Relaxed surfaces of TaMgZn6 (Fm-3m)

Miller indices refer to the conventional cell with roughly a = 7.8 Å. A slab's termination, or an adsorbate's site, needn't be the most stable one. Unless it was free, the lattice is the bulk crystal's, which may come from another functional.

A (111) slab (2 Mg, 2 Ta and 12 Zn atoms), relaxed in r2SCAN with the first 8 atoms held:
16
Lattice="5.5499 0 0 -2.7749 4.8063 0 0 0 21.6972" pbc="T T F"
Ta 0 0 9.716
Zn 2.775 0 9.716
Zn -1.387 2.403 9.716
Zn 1.387 2.403 9.716
Zn 0 1.602 11.981
Mg 2.775 1.602 11.981
Zn -1.387 4.005 11.981
Zn 1.387 4.005 11.981
Mg 0 3.204 7.301
Zn 1.441 0.832 7.525
Zn 4.108 0.832 7.525
Zn 2.775 3.142 7.525
Ta 0 3.204 14.124
Zn 1.363 0.787 14.325
Zn 4.186 0.787 14.325
Zn 2.775 3.232 14.325

A (111) slab (2 Mg, 2 Ta and 12 Zn atoms), relaxed in r2SCAN with the first 8 atoms held:
16
Lattice="5.5499 0 0 -2.7749 4.8063 0 0 0 21.6972" pbc="T T F"
Mg 0 3.204 6.051
Zn 1.441 0.832 6.275
Zn 4.108 0.832 6.275
Zn 2.775 3.142 6.275
Ta 0 0 8.466
Zn 2.775 0 8.466
Zn -1.387 2.403 8.466
Zn 1.387 2.403 8.466
Zn 0 1.594 10.721
Zn -1.394 4.009 10.721
Zn 1.394 4.009 10.721
Mg 2.775 1.602 10.913
Ta 0 3.204 12.866
Zn 1.344 0.776 13.153
Zn 4.206 0.776 13.153
Zn 2.775 3.254 13.153

A (111) slab (2 Mg, 2 Ta and 12 Zn atoms), relaxed in r2SCAN with the first 8 atoms held:
16
Lattice="5.5499 0 0 -2.7749 4.8063 0 0 0 21.6972" pbc="T T F"
Zn 1.363 0.787 6.122
Zn 4.186 0.787 6.122
Zn 2.775 3.232 6.122
Ta 0 3.204 6.323
Zn 0 1.602 8.466
Mg 2.775 1.602 8.466
Zn -1.387 4.005 8.466
Zn 1.387 4.005 8.466
Zn -1.374 2.411 10.718
Zn 1.374 2.411 10.718
Zn 0 4.79 10.718
Ta 0 0 10.805
Zn 1.455 0.84 12.948
Zn 4.095 0.84 12.948
Zn 2.775 3.126 12.948
Mg 0 3.204 13.119

A (111) slab with Cl added as an adsorbate (1 Cl, 2 Mg, 2 Ta and 12 Zn atoms), relaxed in r2SCAN with the first 8 atoms held:
17
Lattice="5.5499 0 0 -2.7749 4.8063 0 0 0 21.6972" pbc="T T F"
Mg 0 3.204 6.051
Zn 1.441 0.832 6.275
Zn 4.108 0.832 6.275
Zn 2.775 3.142 6.275
Ta 0 0 8.466
Zn 2.775 0 8.466
Zn -1.387 2.403 8.466
Zn 1.387 2.403 8.466
Zn -0.003 1.622 10.714
Mg 2.772 1.598 10.676
Zn -1.375 3.993 10.716
Zn 1.37 3.994 10.716
Zn 1.378 0.797 12.962
Zn 4.164 0.797 12.963
Zn 2.772 3.207 12.962
Ta -0.003 3.203 13.13
Cl -0.003 3.206 15.413

A (111) slab with OH added as an adsorbate (1 H, 2 Mg, 1 O, 2 Ta and 12 Zn atoms), relaxed in r2SCAN with the first 8 atoms held:
18
Lattice="5.5499 0 0 -2.7749 4.8063 0 0 0 21.6972" pbc="T T F"
Mg 0 3.204 6.051
Zn 1.441 0.832 6.275
Zn 4.108 0.832 6.275
Zn 2.775 3.142 6.275
Ta 0 0 8.466
Zn 2.775 0 8.466
Zn -1.387 2.403 8.466
Zn 1.387 2.403 8.466
Zn 0 1.63 10.712
Mg 2.775 1.605 10.657
Zn -1.364 3.996 10.725
Zn 1.364 3.996 10.725
Zn 2.775 3.209 12.949
Zn 1.383 0.818 12.952
Zn 4.167 0.818 12.952
Ta 0 3.226 13.192
O 0 3.314 15.064
H 0 3.888 15.828
